Relaxed crystal structures

CaIrO3 (Cmcm), relaxed in PBE:
{"group": "Cmcm", "cell": {"a": 3.205, "b": 9.858, "c": 7.333}, "sites": [["Ca", "4c", 0, 0.2492, 0.25], ["Ir", "4a", 0, 0, 0], ["O", "4c", 0, 0.9235, 0.25], ["O", "8f", 0, 0.3743, 0.5489]]}

IrO2 (P42/mnm), relaxed in PBE:
{"group": "P4_2/mnm", "cell": {"a": 4.529, "c": 3.18}, "sites": [["Ir", "2a", 0, 0, 0], ["O", "4f", 0.3083, 0.3083, 0]]}

CaSiO3 (Pm-3m), relaxed in PBE:
{"group": "Pm-3m", "cell": {"a": 3.606}, "sites": [["Ca", "1b", 0.5, 0.5, 0.5], ["Si", "1a", 0, 0, 0], ["O", "3d", 0.5, 0, 0]]}

Ru2IrO6 (P42/mnm), relaxed in PBE:
{"group": "P4_2/mnm", "cell": {"a": 4.52, "c": 9.436}, "sites": [["Ir", "2a", 0, 0, 0], ["Ru", "4e", 0, 0, 0.3336], ["O", "4f", 0.3076, 0.3076, 0], ["O", "8j", 0.3063, 0.3063, 0.3327]]}

IrVO4 (P-421m), relaxed in PBE:
{"group": "P-42_1m", "cell": {"a": 4.651, "c": 5.775}, "sites": [["V", "2c", 0, 0.5, 0.1041], ["Ir", "2c", 0, 0.5, 0.6362], ["O", "4e", 0.2902, 0.7902, 0.1061], ["O", "4e", 0.3106, 0.8106, 0.6387]]}

GaVO4 (P-421m), no spin, relaxed in PBE:
{"group": "P-42_1m", "cell": {"a": 4.576, "c": 5.828}, "sites": [["V", "2c", 0, 0.5, 0.1255], ["Ga", "2c", 0, 0.5, 0.6273], ["O", "4e", 0.3024, 0.8024, 0.1066], ["O", "4e", 0.3079, 0.8079, 0.6409]]}

IrO2 (Pa-3), relaxed in PBE:
{"group": "Pa-3", "cell": {"a": 4.92}, "sites": [["Ir", "4a", 0, 0, 0], ["O", "8c", 0.3487, 0.3487, 0.3487]]}

IrMoO4 (P-421m), relaxed in PBE:
{"group": "P-42_1m", "cell": {"a": 4.615, "c": 6.322}, "sites": [["Mo", "2c", 0, 0.5, 0.1331], ["Ir", "2c", 0, 0.5, 0.6256], ["O", "4e", 0.3043, 0.8043, 0.1192], ["O", "4e", 0.3073, 0.8073, 0.6302]]}

CoIrO4 (P-421m), relaxed in PBE:
{"group": "P-42_1m", "cell": {"a": 4.432, "c": 6.034}, "sites": [["Co", "2c", 0, 0.5, 0.1214], ["Ir", "2c", 0, 0.5, 0.6317], ["O", "4e", 0.3045, 0.8045, 0.1168], ["O", "4e", 0.3083, 0.8083, 0.6309]]}

CrIrO4 (P-421m), relaxed in PBE:
{"group": "P-42_1m", "cell": {"a": 4.498, "c": 6.094}, "sites": [["Cr", "2c", 0, 0.5, 0.1202], ["Ir", "2c", 0, 0.5, 0.6273], ["O", "4e", 0.3025, 0.8025, 0.1177], ["O", "4e", 0.3073, 0.8073, 0.6325]]}

IrSiO4 (P-421m), relaxed in PBE:
{"group": "P-42_1m", "cell": {"a": 4.391, "c": 5.888}, "sites": [["Si", "2c", 0, 0.5, 0.1143], ["Ir", "2c", 0, 0.5, 0.6297], ["O", "4e", 0.2993, 0.7993, 0.1012], ["O", "4e", 0.3149, 0.8149, 0.6452]]}
